Relaxed surfaces of TbFe6Ge4 (R-3m)

Miller indices refer to the conventional cell with roughly a = 5.1 Å, c = 20.3 Å. A slab's termination, or an adsorbate's site, needn't be the most stable one. Unless it was free, the lattice is the bulk crystal's, which may come from another functional.

A (01-12) slab (36 Fe, 24 Ge and 6 Tb atoms), relaxed in r2SCAN:
66
Lattice="5.1516 0 0 0 14.818 0 0 0 26.2802" pbc="T T F"
Ge 2.576 0.818 7.63
Ge 2.576 8.227 7.63
Ge 0 4.851 7.708
Ge 0 12.26 7.708
Fe 1.359 2.935 8.215
Fe 3.793 2.935 8.215
Fe 2.576 5.37 8.163
Fe 1.359 10.344 8.215
Fe 3.793 10.344 8.215
Fe 2.576 12.779 8.163
Tb 0 0.046 8.779
Tb 0 7.455 8.779
Fe 2.576 1.862 9.989
Fe 2.576 9.271 9.989
Fe 1.317 4.595 10.175
Fe 3.835 4.595 10.175
Fe 1.317 12.004 10.175
Fe 3.835 12.004 10.175
Ge 0 2.427 10.293
Ge 2.576 6.818 10.321
Ge 0 9.836 10.293
Ge 2.576 14.227 10.321
Ge 0 6.23 11.652
Ge 0 13.639 11.652
Fe 1.256 0.975 12
Fe 3.895 0.975 12
Ge 2.576 3.131 12.037
Fe 1.256 8.384 12
Fe 3.895 8.384 12
Ge 2.576 10.539 12.037
Fe 0 3.765 12.365
Fe 0 11.174 12.365
Tb 2.576 5.618 13.14
Tb 2.576 13.027 13.14
Fe 0 0.062 13.915
Fe 0 7.471 13.915
Ge 2.576 0.696 14.243
Ge 2.576 8.105 14.243
Fe 1.256 2.852 14.28
Fe 3.895 2.852 14.28
Fe 1.256 10.261 14.28
Fe 3.895 10.261 14.28
Ge 0 5.006 14.628
Ge 0 12.415 14.628
Ge 0 1.4 15.988
Ge 2.576 4.418 15.959
Ge 0 8.809 15.988
Ge 2.576 11.827 15.959
Fe 1.317 6.641 16.105
Fe 3.835 6.641 16.105
Fe 1.317 14.05 16.105
Fe 3.835 14.05 16.105
Fe 2.576 1.965 16.291
Fe 2.576 9.374 16.291
Tb 0 3.781 17.501
Tb 0 11.19 17.501
Fe 1.359 0.892 18.065
Fe 3.793 0.892 18.065
Fe 2.576 5.866 18.117
Fe 1.359 8.301 18.065
Fe 3.793 8.301 18.065
Fe 2.576 13.275 18.117
Ge 0 6.385 18.572
Ge 0 13.794 18.572
Ge 2.576 3.009 18.65
Ge 2.576 10.418 18.65

A (0001) slab (24 Fe, 16 Ge and 4 Tb atoms), relaxed in r2SCAN:
44
Lattice="5.1516 0 0 0 8.9229 0 0 0 28.9608" pbc="T T F"
Tb 2.576 7.632 7.634
Ge 0 0.088 7.809
Ge 0 6.247 7.948
Fe 1.237 0.956 9.768
Fe 3.914 0.956 9.768
Fe 1.354 5.453 9.842
Fe 3.797 5.453 9.842
Ge 0 3.215 9.947
Fe 0 7.76 10.078
Fe 2.576 3.335 10.181
Ge 2.576 7.687 10.402
Ge 2.576 1.46 11.755
Ge 0 5.974 11.788
Fe 0 1.459 12.249
Fe 1.299 3.741 12.322
Fe 3.853 3.741 12.322
Fe 2.576 5.887 12.277
Fe 1.257 8.209 12.459
Fe 3.895 8.209 12.459
Ge 0 2.949 14.429
Ge 0 0.025 14.534
Tb 2.576 1.487 14.482
Ge 2.576 4.496 14.468
Tb 0 5.949 14.482
Ge 2.576 7.402 14.496
Fe 1.257 3.689 16.505
Fe 3.895 3.689 16.505
Fe 1.298 8.155 16.643
Fe 3.853 8.155 16.643
Fe 0 1.516 16.715
Fe 2.576 6.01 16.686
Ge 2.576 1.513 17.208
Ge 0 5.923 17.176
Ge 2.576 4.211 18.562
Fe 2.576 8.563 18.783
Fe 0 4.137 18.886
Ge 0 8.682 19.018
Fe 1.354 6.445 19.121
Fe 3.797 6.445 19.121
Fe 1.237 2.018 19.195
Fe 3.914 2.018 19.195
Ge 0 5.65 21.015
Ge 0 2.886 21.154
Tb 2.576 4.265 21.33

A (10-11) slab (36 Fe, 24 Ge and 6 Tb atoms, net moment 1.6 μB), relaxed in r2SCAN:
66
Lattice="5.1516 0 0 0 13.8936 0 0 0 28.454" pbc="T T F"
Tb 2.576 7.079 7.731
Ge 2.576 4.293 8.198
Fe 0 4.639 8.435
Ge 0 11.185 8.479
Fe 2.576 11.409 8.614
Ge 0 7.207 8.923
Ge 2.576 0.2 8.958
Fe 1.29 2.619 9.513
Fe 3.862 2.619 9.513
Fe 1.323 9.339 9.496
Fe 3.829 9.339 9.496
Ge 0 0.599 10.273
Fe 1.263 5.377 10.335
Fe 3.888 5.377 10.335
Fe 1.313 12.365 10.398
Fe 3.839 12.365 10.398
Ge 2.576 7.531 10.628
Ge 2.576 3.647 11.532
Fe 2.576 9.991 11.513
Ge 0 10.566 11.451
Fe 0 2.967 11.559
Tb 2.576 0.948 11.946
Tb 0 7.884 11.99
Ge 0 5.228 12.628
Fe 2.576 5.894 12.568
Fe 0 12.816 12.595
Ge 2.576 12.21 12.7
Ge 0 1.269 13.48
Ge 2.576 8.232 13.517
Fe 1.318 3.466 13.807
Fe 3.834 3.466 13.807
Fe 1.25 10.405 13.774
Fe 3.902 10.405 13.774
Fe 1.318 6.346 14.647
Fe 3.834 6.346 14.647
Fe 1.25 13.301 14.68
Fe 3.902 13.301 14.68
Ge 2.576 1.58 14.937
Ge 0 8.543 14.974
Ge 0 4.584 15.827
Ge 2.576 11.495 15.754
Fe 2.576 3.918 15.886
Fe 0 10.889 15.859
Tb 0 1.928 16.464
Tb 2.576 8.864 16.508
Ge 2.576 6.165 16.922
Fe 0 6.845 16.895
Fe 2.576 13.714 16.941
Ge 0 13.14 17.003
Ge 2.576 2.281 17.826
Fe 1.263 4.435 18.119
Fe 3.888 4.435 18.119
Fe 1.313 11.341 18.056
Fe 3.839 11.341 18.056
Ge 0 9.213 18.181
Fe 1.29 7.193 18.941
Fe 3.862 7.193 18.941
Fe 1.323 0.473 18.958
Fe 3.829 0.473 18.958
Ge 0 2.605 19.531
Ge 2.576 9.612 19.496
Fe 2.576 12.297 19.84
Fe 0 5.173 20.019
Ge 0 12.52 19.975
Ge 2.576 5.519 20.256
Tb 2.576 2.733 20.723

A (02-21) slab (36 Fe, 24 Ge and 6 Tb atoms, net moment 1.6 μB), relaxed in r2SCAN:
66
Lattice="5.1516 0 0 -2.5758 13.6528 0 0 0 27.9445" pbc="T T F"
Ge 2.576 6.906 7.768
Ge 2.576 10.766 7.88
Tb 2.576 13.559 8.177
Fe 0 11.099 8.251
Ge 0 2.704 8.487
Fe 1.338 4.773 8.519
Fe 3.813 4.773 8.519
Fe 2.576 2.154 8.656
Ge 0 6.821 8.909
Fe -1.295 8.951 8.918
Fe 1.295 8.951 8.918
Ge 0 13.418 9.515
Fe -1.267 11.263 10.294
Fe 1.267 11.263 10.294
Ge 2.576 3.83 10.567
Fe 0 4.333 10.628
Fe 1.253 1.76 10.739
Fe 3.898 1.76 10.739
Tb 2.576 6.579 10.749
Fe 0 8.533 10.95
Ge 2.576 9.284 11.112
Ge 2.576 13.309 11.165
Ge 0 6.379 12.249
Ge 0 10.448 12.472
Fe 2.576 11.192 12.597
Tb 0 13.178 12.643
Fe 1.256 4.288 12.795
Fe 3.896 4.288 12.795
Fe 0 1.696 12.91
Ge 2.576 2.234 13.039
Fe -1.323 8.426 13.236
Fe 1.323 8.426 13.236
Ge 2.576 6.232 13.734
Ge 2.576 13.032 14.211
Fe -1.323 10.838 14.709
Fe 1.323 10.838 14.709
Ge 0 3.378 14.906
Fe 2.576 3.915 15.035
Fe 1.32 1.324 15.15
Fe 3.832 1.324 15.15
Tb 0 6.086 15.301
Fe 2.576 8.072 15.348
Ge 0 8.816 15.472
Ge 0 12.885 15.695
Ge 2.576 5.955 16.779
Ge 2.576 9.981 16.832
Fe 0 10.732 16.995
Fe 1.323 3.851 17.206
Fe 3.829 3.851 17.206
Tb 2.576 12.685 17.196
Fe 2.576 1.278 17.316
Ge 0 1.782 17.377
Fe -1.267 8.001 17.651
Fe 1.267 8.001 17.651
Ge 0 5.846 18.429
Fe -1.295 10.313 19.027
Fe 1.295 10.313 19.027
Ge 0 12.443 19.035
Fe 0 3.457 19.289
Fe 1.237 0.838 19.426
Fe 3.914 0.838 19.426
Ge 2.576 2.908 19.457
Fe 0 8.165 19.694
Tb 2.576 5.705 19.767
Ge 2.576 8.499 20.065
Ge 2.576 12.358 20.177

A (11-20) slab (48 Fe, 32 Ge and 8 Tb atoms), relaxed in r2SCAN:
88
Lattice="8.9229 0 0 -2.9743 13.5716 0 0 0 25.6021" pbc="T T F"
Fe 6.699 2.387 7.994
Fe 5.198 4.399 7.994
Fe 0.75 9.172 7.994
Fe -0.75 11.185 7.994
Ge 5.871 0.049 8.688
Ge 6.026 6.737 8.688
Ge -0.078 6.835 8.688
Ge 0.078 13.523 8.688
Tb 0 0 8.779
Tb 2.974 6.786 8.779
Ge 0.064 2.801 8.928
Ge 2.911 3.985 8.928
Ge 3.038 9.586 8.928
Ge 5.885 10.771 8.928
Fe 4.503 2.14 9.111
Fe 7.394 4.646 9.111
Fe -1.445 8.926 9.111
Fe 1.445 11.431 9.111
Fe 2.17 2.041 10.206
Fe 0.804 4.745 10.206
Fe 5.145 8.827 10.206
Fe 3.778 11.53 10.206
Fe 6.627 2.09 10.31
Fe 5.27 4.695 10.31
Fe 0.679 8.876 10.31
Fe -0.679 11.481 10.31
Tb 4.461 0 11.436
Ge 7.466 0.007 11.443
Tb -1.487 6.786 11.436
Ge 1.517 6.793 11.443
Ge 4.431 6.778 11.443
Ge -1.517 13.564 11.443
Fe 0.024 2.061 11.51
Fe 2.95 4.725 11.51
Fe 2.999 8.846 11.51
Fe 5.924 11.511 11.51
Ge 4.426 2.741 11.588
Ge 7.471 4.045 11.588
Ge -1.522 9.526 11.588
Ge 1.522 10.831 11.588
Fe 2.184 2.059 12.703
Fe 0.791 4.727 12.703
Fe 5.158 8.845 12.703
Fe 3.765 11.512 12.703
Fe 6.645 2.059 12.899
Fe 5.252 4.727 12.899
Fe 0.696 8.845 12.899
Fe -0.696 11.512 12.899
Ge -0.035 2.741 14.014
Ge 3.009 4.045 14.014
Ge 2.939 9.526 14.014
Ge 5.984 10.831 14.014
Fe 4.486 2.061 14.092
Fe 7.412 4.725 14.092
Fe -1.463 8.846 14.092
Fe 1.463 11.511 14.092
Tb 0 0 14.167
Ge 3.004 0.007 14.159
Ge -0.03 6.778 14.159
Tb 2.974 6.786 14.167
Ge 5.979 6.793 14.159
Ge 2.944 13.564 14.159
Fe 2.166 2.09 15.292
Fe 0.808 4.695 15.292
Fe 5.14 8.876 15.292
Fe 3.783 11.481 15.292
Fe 6.632 2.041 15.396
Fe 5.265 4.745 15.396
Fe 0.683 8.827 15.396
Fe -0.683 11.53 15.396
Fe 0.042 2.14 16.491
Fe 2.932 4.646 16.491
Fe 3.016 8.926 16.491
Fe 5.907 11.431 16.491
Ge 4.525 2.801 16.674
Ge 7.372 3.985 16.674
Ge -1.423 9.586 16.674
Ge 1.423 10.771 16.674
Tb 4.461 0 16.823
Tb -1.487 6.786 16.823
Ge 1.41 0.049 16.915
Ge 1.565 6.737 16.915
Ge 4.384 6.835 16.915
Ge 4.539 13.523 16.915
Fe 2.237 2.387 17.608
Fe 0.737 4.399 17.608
Fe 5.212 9.172 17.608
Fe 3.711 11.185 17.608
